Relaxed structures from a DFT study of interstitial O near the interface of amorphous Al2O3 on amorphous InGaZnO4

They can include metastable forms and reference structures, such as a clean host or a free molecule. Learned potentials proposed many of the starting structures, and made any amorphous part.

A periodic cell (Al52Ga20In20O159Zn20), relaxed in r2SCAN:
271
Lattice="11 0 0 0 11 0 0 0 25.6374" pbc="T T T"
O 7.584 9.495 0.203
O 0.295 9.939 0.227
Ga 8.3 3.763 0.28
In 2.575 3.969 0.464
O 5.701 7.21 0.632
Zn 6.953 0.266 0.658
Zn 3.564 0.558 0.666
Ga 5.691 5.324 1.047
O 8.977 5.357 1.014
In 9.424 9.108 1.03
In 3.576 7.531 1.069
O 1.393 7.739 1.133
O 5.863 3.252 1.159
In 10.958 6.163 1.156
O 3.84 5.405 1.286
O 3.116 2.237 1.615
O 9.082 2.701 1.597
Zn 10.984 2.924 1.625
O 3.331 9.823 1.554
O 0.404 1.001 1.723
Zn 1.459 9.662 1.852
O 0.936 4.498 2.165
O 5.798 0.29 2.305
O 8.787 10.626 2.424
Ga 5.783 2.119 2.539
O 9.647 7.56 2.517
O 6.397 5.622 2.825
Zn 8.429 5.846 2.848
Ga 10.357 0.33 3.059
O 4.268 7.726 3.082
Ga 2.858 2.065 3.406
Zn 8.835 2.918 3.499
O 0.381 9.763 3.497
In 4.224 9.91 3.456
O 1.043 6.736 3.737
O 7.174 2.043 3.771
O 4.615 2.688 3.888
Zn 5.019 4.71 3.961
Ga 1.332 4.887 3.96
Ga 10.722 8.014 3.973
O 2.869 0.392 4.086
In 7.36 10.896 4.085
O 9.356 4.623 4.162
O 1.637 3.02 4.333
Zn 2.868 7.147 4.295
In 6.002 7.381 4.271
O 10.093 1.491 4.469
O 3.222 5.203 4.529
O 5.955 9.442 4.467
O 7.888 7.012 4.996
O 2.873 8.916 5.078
Zn 1.571 10.339 5.072
O 6.348 4.209 5.348
Ga 5.851 2.436 5.437
O 8.728 10.009 5.419
Zn 0.17 2.884 5.663
In 8.242 5.106 5.83
O 10.613 8.108 5.774
O 6.644 0.877 5.943
O 0.844 4.863 5.883
O 4.936 7.013 6.084
In 9.702 0.504 6.418
In 2.814 4.08 6.358
O 4.317 2.474 6.636
In 8.656 8.245 6.636
Zn 0.3 6.512 6.678
O 0.67 10.701 6.731
In 3.712 8.454 6.913
O 9.733 2.57 7.049
O 1.571 2.48 7.151
O 9.445 6.242 7.336
Zn 2.972 1.141 7.415
O 4.085 10.495 7.426
O 1.698 7.678 7.575
In 6.292 10.748 7.645
O 7.228 5.127 7.718
Zn 5.39 6.05 7.665
O 6.975 8.733 7.831
O 3.969 4.757 7.916
Ga 0.723 9.263 7.883
O 6.77 3.782 7.982
O 8.432 0.252 8.12
Ga 4.954 3.177 8.324
In 8.146 2.318 8.588
O 10.041 8.945 8.636
O 6.059 1.644 8.656
In 0.246 2.947 8.761
Zn 8.732 5.51 9.038
O 4.123 8.32 8.999
O 3.243 1.061 9.439
O 1.825 9.653 9.386
Ga 3.802 10.182 9.383
O 10.864 1.075 9.607
O 9.385 3.751 9.575
O 5.751 6.156 9.591
Zn 2.222 7.553 9.554
In 6.257 8.168 9.757
O 1.737 3.758 9.909
O 5.664 10.286 9.915
In 9.324 10.784 9.975
O 4.694 3.381 10.18
O 8.316 7.009 10.246
Ga 10.002 7.809 10.167
Zn 1.498 0.344 10.261
O 0.462 6.76 10.305
Zn 6.035 1.223 10.545
O 8.053 1.386 10.618
Ga 4.586 5.182 10.689
Ga 3.019 2.691 10.846
O 3.144 6.459 10.851
O 9.803 9.292 11.318
In 1.349 5.19 11.507
O 2.113 1.353 11.749
In 9.156 2.779 11.726
O 3.386 9.388 11.828
Zn 7.471 6.22 11.961
O 5.88 8.456 12.024
O 3.169 4.128 12.127
Ga 4.202 7.508 12.059
O 10.887 3.764 12.154
O 5.39 5.927 12.247
O 5.209 1.217 12.253
O 8.06 4.463 12.373
Zn 5.04 10.313 12.397
O 10.139 1.122 12.826
Ga 0.961 1.284 13.127
Ga 9.803 8.849 13.113
O 8.296 7.69 13.214
Ga 2.289 9.157 13.34
O 0.572 8.23 13.367
Zn 4.276 4.757 13.551
O 3.205 7.402 13.563
Ga 5.949 1.992 13.71
O 0.902 5.495 13.66
O 7.808 2.172 13.811
Ga 6.704 8.407 13.796
Al 0.024 4.008 13.904
O 1.487 10.743 13.977
O 5.865 3.779 14.06
Al 7.736 4.046 14.062
O 6.292 10.181 14.075
O 1.042 2.644 14.324
Al 0.752 6.935 14.584
O 9.498 9.88 14.579
In 9.307 1.004 14.806
O 9.485 3.941 14.813
O 7.441 5.567 15.032
O 3.157 9.278 15.123
O 4.123 5.71 15.343
O 5.752 7.612 15.251
O 5.322 1.422 15.398
Al 3.652 7.54 15.362
O 10.249 7.182 15.482
Al 1.968 10.436 15.711
Al 6.2 10.911 15.685
O 3.086 3.424 15.826
O 1.984 6.806 15.802
Al 5.824 5.709 15.856
Al 8.703 6.434 15.968
Al 9.876 8.911 16.024
Al 1.398 2.549 16.098
Al 2.468 5.074 16.127
O 7.845 0.272 16.24
O 2.238 1.024 16.314
O 10.53 1.896 16.379
Al 4.606 2.759 16.416
O 0.704 4.28 16.35
O 8.247 8.173 16.359
O 0.475 9.638 16.396
Al 9.844 3.591 16.659
O 5.742 4.106 16.788
O 5.563 9.736 16.812
Al 6.566 8.209 16.95
O 8.075 2.804 17.193
O 8.926 5.148 17.183
O 3.969 7.68 17.3
O 6.621 6.391 17.398
Al 7.289 4.319 17.617
O 2.729 10.171 17.688
Al 7.913 1.158 17.773
Al 4.204 9.324 17.849
O 4.29 1.937 17.933
O 2.601 5.226 17.891
O 1.53 2.558 18.101
Al 0.979 9.579 18.118
Al 2.631 1.062 18.16
Al 2.756 6.895 18.353
O 10.281 3.492 18.513
Al 1.137 4.333 18.518
O 6.494 0.547 18.642
O 1.388 7.95 18.593
O 10.197 9.087 18.598
Al 10.896 1.808 18.726
O 6.798 8.516 18.721
O 9.338 0.821 18.755
O 0.102 5.756 18.845
O 0.871 0.207 18.856
Al 9.461 5.039 19.225
Al 7.218 6.79 19.152
O 7.481 4.724 19.33
Al 10.695 7.431 19.291
O 8.947 6.823 19.368
Al 5.118 1.512 19.473
O 4.574 9.35 19.627
Al 9.487 10.309 19.667
Al 6.399 9.978 19.791
O 3.345 0.877 19.895
O 3.48 6.77 19.964
O 1.85 4.28 20.306
O 5.965 6.393 20.349
O 5.991 2.803 20.445
O 0.442 1.915 20.495
O 8 10.211 20.524
Al 0.983 0.198 20.744
Al 6.16 4.624 20.77
Al 4.866 7.769 20.753
O 2.066 9.754 20.843
O 5.578 0.353 20.881
O 9.795 4.702 20.951
Al 2.952 5.477 21.031
O 0.12 7.462 21.014
Al 3.763 10.454 20.958
O 10.447 10.378 21.101
Al 1.317 3.04 21.453
O 6.225 8.783 21.459
O 4.382 4.575 21.607
Al 6.605 1.663 21.805
Al 0.086 5.776 21.825
Al 1.676 8.173 21.772
O 3.637 8.299 22.004
Al 7.604 9.629 22.143
O 8.27 2.345 22.231
O 1.863 6.296 22.159
O 7.194 4.861 22.286
Al 8.87 4.194 22.378
O 2.703 2.466 22.472
O 1.017 0.452 22.554
O 0.487 4.009 22.64
O 3.877 10.952 22.762
Al 4.151 3.38 22.893
Al 10.617 10.243 22.884
O 7.004 0.118 23.015
O 9.07 9.085 22.998
O 5.62 2.41 23.112
O 9.807 5.94 23.101
Al 2.482 0.879 23.305
O 0.773 8.854 23.273
O 5.035 6.46 23.568
Al 4.155 7.93 23.629
Al 6.585 5.775 23.685
Al 5.359 10.85 23.738
Al 9.293 7.466 23.76
Al 8.705 1.724 23.852
O 10.003 0.544 24.187
O 9.321 3.545 24.176
O 7.589 7.174 24.18
O 5.37 9.144 24.242
Al 0.099 3.973 24.321
O 4.065 3.497 24.66
O 2.837 8.059 24.759
O 2.16 0.58 24.968
Al 5.72 2.671 25.002
Al 1.057 8.412 25.011
O 6.689 4.619 25.069
O 5.207 0.837 25.218
O 7.511 1.974 25.166
O 1.002 5.184 25.203
O 10.277 7.685 25.226
Al 6.569 8.238 25.184
O 0.588 2.612 25.334
Al 0.451 0.775 25.492

A periodic cell (Al52Ga20In20O159Zn20, charge +1, net moment 1 μB), relaxed in r2SCAN:
271
Lattice="11 0 0 0 11 0 0 0 25.6374" pbc="T T T"
O 7.582 9.461 0.225
Ga 8.3 3.685 0.314
O 0.317 9.904 0.277
In 2.538 3.871 0.45
O 5.677 7.173 0.618
Zn 6.952 0.231 0.671
Zn 3.573 0.476 0.685
Ga 5.789 5.304 0.963
In 9.423 9.077 1.049
O 9 5.276 1.05
In 3.586 7.479 1.103
O 1.412 7.685 1.149
O 5.912 3.191 1.164
In 10.96 6.129 1.165
O 3.908 5.251 1.387
O 3.075 2.164 1.605
O 3.385 9.744 1.616
O 9.009 2.638 1.698
Zn 10.913 2.893 1.658
O 0.407 0.984 1.762
Zn 1.492 9.594 1.878
O 0.922 4.446 2.176
O 5.885 0.288 2.363
O 9.614 7.525 2.528
O 8.823 10.573 2.476
Ga 5.877 2.116 2.592
O 6.409 5.52 2.769
Zn 8.468 5.758 2.898
Ga 10.384 0.29 3.105
O 4.253 7.512 3.125
Zn 4.457 4.745 3.252
Ga 2.793 1.964 3.388
O 0.406 9.711 3.518
In 4.325 9.748 3.509
Zn 8.799 2.855 3.617
O 0.963 6.709 3.723
O 4.548 2.724 3.799
O 7.105 2.06 3.994
Ga 1.187 4.856 3.991
Ga 10.656 7.983 4.002
O 2.958 0.303 4.096
In 7.376 10.785 4.101
O 9.485 4.556 4.187
O 6.144 9.135 4.223
Zn 2.771 7.12 4.304
O 1.624 2.97 4.361
In 6.066 7.071 4.372
O 10.104 1.448 4.509
O 3.095 5.18 4.529
O 6.592 4.636 5.035
Zn 1.643 10.181 5.033
O 8.047 6.894 5.099
O 3.002 8.822 5.142
Ga 5.465 2.102 5.403
O 8.758 10.084 5.535
Zn 0.146 2.878 5.671
O 6.201 0.509 5.783
O 5.736 3.985 5.814
O 10.675 8.149 5.809
O 0.787 4.902 5.915
In 8.705 5.05 6.047
O 5.054 6.797 6.22
In 2.778 4.02 6.322
In 9.771 0.575 6.522
O 3.987 2.223 6.551
In 8.694 8.271 6.674
O 0.844 10.763 6.723
Zn 0.39 6.582 6.773
O 9.613 2.735 6.944
In 3.885 8.29 6.988
Zn 2.618 0.897 7.182
O 1.419 2.557 7.211
O 4.059 10.366 7.396
Zn 5.619 5.476 7.548
O 9.544 6.344 7.529
O 1.777 7.718 7.638
O 7.436 4.546 7.664
In 6.295 10.804 7.709
O 7.034 8.806 7.872
Ga 0.806 9.314 7.911
O 3.954 4.472 7.984
O 8.363 0.478 8.105
O 6.024 1.914 8.549
In 8.018 2.628 8.476
Ga 4.333 2.712 8.54
O 10.089 9.077 8.596
In 0.203 3.113 8.83
O 3.272 1.193 9.148
Zn 8.482 5.551 9.071
O 4.197 8.309 9.119
Ga 3.827 10.206 9.301
O 10.881 1.117 9.407
O 5.947 6.064 9.399
O 1.906 9.773 9.388
O 9.373 3.835 9.629
Zn 2.249 7.601 9.625
In 6.297 8.149 9.731
O 5.656 10.443 9.836
O 1.681 3.902 10.023
In 9.284 10.978 9.99
Zn 1.553 0.546 10.099
Ga 9.983 7.93 10.125
O 8.31 7.104 10.252
O 4.535 3.396 10.378
O 0.48 6.943 10.378
Zn 6.042 1.338 10.534
O 7.998 1.567 10.548
Ga 4.701 5.255 10.486
O 3.198 6.397 10.8
Ga 2.868 2.979 11.192
O 9.74 9.41 11.274
In 1.206 5.332 11.609
O 2.12 1.389 11.683
In 9.139 2.857 11.748
O 3.385 9.38 11.814
Zn 7.542 6.311 12.017
Ga 4.213 7.524 12.001
O 5.892 8.495 11.959
O 5.423 5.946 12.112
O 5.181 1.247 12.235
O 10.912 3.707 12.246
O 8.074 4.546 12.39
Zn 5.003 10.349 12.39
O 2.855 4.223 12.516
O 10.087 1.067 12.721
Ga 0.904 1.263 13.042
Ga 9.795 8.979 13.082
O 8.301 7.787 13.21
Ga 2.28 9.143 13.316
O 0.535 8.293 13.389
Zn 4.316 4.883 13.497
O 3.228 7.383 13.516
O 0.615 5.617 13.643
Ga 5.911 2.04 13.687
O 7.771 2.191 13.731
Ga 6.691 8.46 13.784
O 1.51 10.761 13.913
O 5.858 3.839 14.039
Al 0.044 4.009 14.044
Al 7.726 4.075 14.059
O 6.239 10.214 14.059
O 0.977 2.529 14.32
Al 0.65 7.005 14.631
O 9.487 9.961 14.582
In 9.291 1.088 14.778
O 9.42 3.814 14.828
O 7.459 5.605 15.027
O 3.121 9.265 15.1
O 5.735 7.633 15.224
Al 3.634 7.538 15.335
O 5.307 1.464 15.377
O 4.119 5.726 15.353
O 10.201 7.253 15.585
O 1.964 6.804 15.749
Al 1.946 10.457 15.655
Al 6.172 10.946 15.672
O 3.067 3.428 15.822
Al 5.825 5.72 15.834
Al 8.643 6.507 16.043
Al 9.832 8.992 16.042
Al 1.401 2.537 16.072
O 0.655 4.28 16.081
Al 2.433 5.074 16.087
O 7.818 0.323 16.214
O 2.248 1.02 16.306
Al 4.591 2.785 16.41
O 8.19 8.267 16.352
O 0.466 9.677 16.374
O 10.527 1.885 16.453
Al 9.822 3.589 16.658
O 5.742 4.126 16.778
O 5.529 9.767 16.802
Al 6.521 8.243 16.938
O 8.073 2.816 17.227
O 8.927 5.158 17.185
O 3.956 7.681 17.295
O 6.655 6.416 17.366
Al 7.284 4.329 17.617
O 2.726 10.181 17.699
Al 7.899 1.161 17.771
O 4.294 1.956 17.928
O 2.517 5.225 17.858
Al 4.186 9.326 17.854
Al 2.633 1.072 18.143
O 1.533 2.594 18.061
Al 0.98 9.594 18.088
Al 2.734 6.888 18.341
O 10.313 3.523 18.496
O 6.485 0.545 18.648
Al 1.154 4.317 18.645
O 1.378 7.962 18.578
O 10.191 9.104 18.577
Al 10.884 1.803 18.651
O 6.753 8.519 18.719
O 0.867 0.218 18.838
O 9.321 0.825 18.758
O 0.121 5.759 18.901
Al 7.209 6.803 19.146
Al 9.46 5.056 19.215
O 7.472 4.746 19.326
O 8.945 6.842 19.341
Al 10.698 7.451 19.289
Al 5.119 1.526 19.467
O 4.555 9.354 19.64
Al 9.482 10.316 19.663
Al 6.386 9.983 19.793
O 3.34 0.903 19.89
O 3.466 6.746 19.95
O 1.884 4.247 20.349
O 5.959 6.397 20.352
O 0.446 1.925 20.457
O 5.998 2.806 20.454
O 7.995 10.189 20.519
Al 0.975 0.208 20.724
Al 4.85 7.771 20.744
Al 6.168 4.627 20.77
O 5.571 0.36 20.885
O 9.781 4.712 20.945
O 2.072 9.767 20.862
Al 3.759 10.487 20.945
O 0.111 7.482 21.021
Al 2.961 5.476 21.059
O 10.445 10.379 21.098
Al 1.31 3.001 21.482
O 6.207 8.782 21.471
O 4.393 4.574 21.634
Al 6.607 1.656 21.808
Al 0.068 5.78 21.816
Al 1.676 8.172 21.777
O 3.619 8.233 22.019
Al 7.608 9.609 22.138
O 8.28 2.322 22.24
O 1.836 6.275 22.163
O 7.212 4.842 22.281
Al 8.889 4.163 22.38
O 1.006 0.478 22.545
O 2.704 2.461 22.514
O 0.439 3.965 22.644
O 3.873 10.931 22.763
Al 4.162 3.371 22.913
Al 10.626 10.236 22.88
O 7.009 0.098 23.017
O 9.075 9.067 22.999
O 5.622 2.385 23.13
O 9.813 5.922 23.117
Al 2.479 0.855 23.314
O 0.791 8.861 23.293
O 5.047 6.421 23.61
Al 4.156 7.887 23.639
Al 6.609 5.754 23.672
Al 5.362 10.816 23.729
Al 9.301 7.452 23.768
Al 8.712 1.685 23.855
O 10.015 0.511 24.212
O 9.316 3.51 24.206
O 7.598 7.153 24.197
O 5.365 9.114 24.246
Al 0.087 3.946 24.333
O 4.083 3.479 24.69
O 2.849 8.007 24.789
O 2.162 0.543 24.981
Al 5.721 2.605 25.014
Al 1.068 8.385 25.024
O 6.721 4.592 25.059
O 5.207 0.785 25.231
O 7.521 1.926 25.176
O 1.021 5.145 25.212
O 10.289 7.66 25.239
Al 6.566 8.216 25.185
O 0.576 2.588 25.37
Al 0.459 0.741 25.526

A periodic cell (Al52Ga20In20O159Zn20, charge +1, net moment 1 μB), relaxed in r2SCAN:
271
Lattice="11 0 0 0 11 0 0 0 25.6374" pbc="T T T"
O 7.567 9.438 0.224
Ga 8.336 3.709 0.322
O 0.315 9.878 0.263
In 2.563 3.879 0.456
Zn 6.923 0.206 0.64
Zn 3.592 0.449 0.691
O 5.71 7.13 0.681
Ga 5.807 5.255 1.039
In 9.418 9.056 1.025
O 8.943 5.311 1.135
In 3.581 7.44 1.103
O 5.861 3.176 1.153
In 10.937 6.104 1.163
O 1.397 7.655 1.153
O 3.914 5.235 1.422
O 3.068 2.147 1.602
O 9.119 2.652 1.633
Zn 0.007 2.873 1.627
O 3.366 9.708 1.605
O 0.448 0.954 1.759
Zn 1.483 9.571 1.864
O 0.952 4.45 2.163
O 5.756 0.215 2.295
O 8.852 10.542 2.445
Ga 5.832 2.048 2.54
O 9.611 7.542 2.541
O 6.373 5.396 2.902
Zn 8.499 5.787 3.02
Ga 10.394 0.279 3.089
O 4.236 7.502 3.123
Zn 4.424 4.7 3.309
Ga 2.752 1.951 3.377
O 0.434 9.715 3.525
In 4.325 9.737 3.483
Zn 8.863 2.874 3.553
O 7.254 1.892 3.672
O 0.941 6.682 3.748
O 4.54 2.677 3.79
Ga 0.982 4.818 4.022
Ga 10.682 8.002 3.98
In 7.379 10.77 4.033
O 2.976 0.307 4.121
O 9.727 4.518 4.169
O 6.152 9.115 4.219
O 1.575 2.958 4.347
Zn 2.756 7.067 4.297
In 6.04 7.055 4.316
O 10.113 1.406 4.523
O 3.058 5.147 4.566
O 8.012 6.678 5.047
Zn 1.671 10.172 5.045
O 3.007 8.787 5.13
Ga 5.313 2.072 5.416
O 8.694 10.047 5.526
O 7.469 3.373 5.638
O 6.196 3.785 5.56
O 6.21 0.562 5.707
Zn 0.205 2.763 5.709
O 10.629 8.145 5.786
O 0.752 4.913 5.995
In 8.913 4.974 6.106
O 5.09 6.756 6.184
In 2.741 4.084 6.373
In 9.741 0.532 6.492
O 3.937 2.259 6.58
In 8.645 8.201 6.598
O 0.84 10.77 6.719
Zn 0.42 6.642 6.789
O 9.707 2.748 7.011
In 3.926 8.28 6.958
Zn 2.609 0.9 7.208
O 1.458 2.566 7.253
O 4.089 10.379 7.345
Zn 5.735 5.487 7.517
O 9.571 6.388 7.547
O 1.791 7.763 7.637
In 6.332 10.811 7.631
O 7.494 4.612 7.753
O 7.023 8.789 7.804
O 4.064 4.494 7.927
Ga 0.821 9.354 7.944
O 8.377 0.495 8.085
O 6.046 1.916 8.527
Ga 4.369 2.735 8.543
In 8.032 2.654 8.472
O 10.113 9.127 8.638
In 0.212 3.113 8.853
O 3.32 1.192 9.15
Zn 8.529 5.582 9.124
O 4.214 8.33 9.083
Ga 3.873 10.227 9.251
O 5.957 6.118 9.389
O 1.951 9.799 9.391
O 10.929 1.123 9.456
Zn 2.279 7.637 9.626
O 9.394 3.846 9.656
In 6.32 8.185 9.715
O 5.713 10.432 9.773
O 1.707 3.935 10.012
In 9.321 10.98 9.973
Zn 1.607 0.553 10.136
Ga 10.009 7.963 10.151
O 8.331 7.145 10.268
O 4.544 3.436 10.363
O 0.506 6.971 10.383
Zn 6.087 1.298 10.511
O 8.032 1.565 10.533
Ga 4.727 5.293 10.469
O 3.223 6.427 10.794
Ga 2.886 3.019 11.193
O 9.761 9.436 11.303
In 1.219 5.357 11.613
O 2.163 1.425 11.703
In 9.159 2.864 11.748
O 3.397 9.392 11.824
Zn 7.555 6.329 12.025
Ga 4.235 7.543 12.004
O 5.906 8.521 11.958
O 5.447 5.965 12.107
O 5.218 1.25 12.209
O 10.938 3.716 12.241
O 8.101 4.563 12.39
Zn 4.997 10.363 12.42
O 2.868 4.258 12.519
O 10.108 1.086 12.736
Ga 0.926 1.283 13.046
Ga 9.808 8.995 13.105
O 8.314 7.8 13.223
Ga 2.288 9.145 13.32
O 0.546 8.301 13.404
Zn 4.338 4.907 13.492
O 3.246 7.386 13.516
O 0.614 5.632 13.648
Ga 5.93 2.05 13.672
O 7.788 2.202 13.724
Ga 6.702 8.474 13.785
O 1.528 10.773 13.907
O 5.874 3.849 14.024
Al 0.056 4.018 14.04
Al 7.743 4.086 14.055
O 6.246 10.226 14.064
O 0.998 2.547 14.324
Al 0.656 7.014 14.647
O 9.501 9.971 14.607
In 9.305 1.098 14.782
O 9.436 3.82 14.829
O 7.473 5.613 15.028
O 3.135 9.273 15.098
O 5.745 7.642 15.223
Al 3.65 7.545 15.334
O 5.317 1.475 15.362
O 4.135 5.733 15.355
O 10.214 7.263 15.609
Al 1.962 10.468 15.649
Al 6.181 10.959 15.675
O 3.08 3.436 15.823
Al 5.839 5.728 15.834
O 1.98 6.811 15.751
Al 1.415 2.546 16.075
O 0.668 4.289 16.093
Al 2.449 5.08 16.088
Al 8.652 6.517 16.05
Al 9.844 9.003 16.074
O 7.825 0.337 16.214
O 2.265 1.028 16.304
Al 4.606 2.791 16.404
O 8.196 8.276 16.357
O 0.489 9.685 16.37
O 10.542 1.89 16.453
Al 9.837 3.595 16.659
O 5.758 4.13 16.77
O 5.54 9.777 16.803
Al 6.528 8.25 16.94
O 8.087 2.821 17.231
O 8.937 5.162 17.187
O 3.969 7.689 17.295
O 6.664 6.421 17.365
Al 7.295 4.332 17.617
O 2.744 10.191 17.701
Al 7.911 1.167 17.773
O 4.314 1.962 17.923
O 2.532 5.23 17.859
Al 4.201 9.333 17.856
Al 2.652 1.08 18.14
O 1.547 2.595 18.062
Al 1 9.601 18.081
Al 2.745 6.895 18.337
O 10.326 3.525 18.496
O 10.194 9.107 18.548
O 6.499 0.549 18.649
Al 1.164 4.32 18.636
O 1.388 7.969 18.575
Al 10.897 1.803 18.651
O 6.756 8.521 18.722
O 0.878 0.216 18.839
O 9.333 0.825 18.758
O 0.13 5.763 18.894
Al 7.216 6.804 19.148
Al 9.468 5.06 19.208
O 7.478 4.755 19.325
O 8.954 6.848 19.335
Al 10.707 7.454 19.278
Al 5.137 1.535 19.466
O 4.563 9.359 19.643
Al 9.492 10.311 19.656
Al 6.395 9.988 19.794
O 3.354 0.915 19.884
O 3.474 6.75 19.946
O 1.892 4.244 20.342
O 5.969 6.402 20.359
O 0.455 1.918 20.457
O 6.014 2.811 20.456
O 8.006 10.182 20.518
Al 0.983 0.201 20.725
Al 4.855 7.773 20.746
Al 6.178 4.631 20.777
O 5.582 0.367 20.881
O 9.784 4.71 20.935
O 2.091 9.766 20.862
Al 3.772 10.502 20.935
O 0.12 7.485 21.01
Al 2.965 5.477 21.051
O 10.458 10.363 21.091
Al 1.32 2.998 21.475
O 6.206 8.787 21.479
O 4.396 4.58 21.632
Al 6.617 1.659 21.818
Al 0.068 5.781 21.803
Al 1.685 8.167 21.775
O 3.623 8.202 22.029
Al 7.614 9.607 22.139
O 1.833 6.266 22.156
O 8.292 2.322 22.26
O 7.217 4.839 22.293
Al 8.903 4.173 22.384
O 1.013 0.467 22.546
O 2.711 2.453 22.511
O 0.434 3.956 22.631
O 3.882 10.919 22.752
Al 4.164 3.374 22.909
Al 10.633 10.225 22.878
O 7.002 0.085 23.019
O 9.08 9.06 22.998
O 5.634 2.405 23.126
O 9.803 5.919 23.095
Al 2.49 0.843 23.314
O 0.797 8.846 23.291
Al 4.151 7.856 23.648
Al 6.614 5.731 23.699
O 5.052 6.397 23.656
Al 5.36 10.78 23.727
Al 9.293 7.442 23.759
Al 8.726 1.69 23.878
O 10.023 0.501 24.213
O 9.337 3.514 24.226
O 7.598 7.139 24.205
Al 0.118 3.91 24.324
O 5.35 9.084 24.272
O 4.085 3.483 24.682
O 2.841 7.961 24.794
O 2.184 0.493 24.976
Al 5.728 2.606 25.006
Al 1.065 8.355 25.021
O 6.744 4.578 25.091
O 5.203 0.78 25.204
O 7.523 1.917 25.188
O 1.013 5.127 25.21
O 10.284 7.633 25.23
Al 6.554 8.176 25.209
O 0.63 2.551 25.336
Al 0.481 0.71 25.514
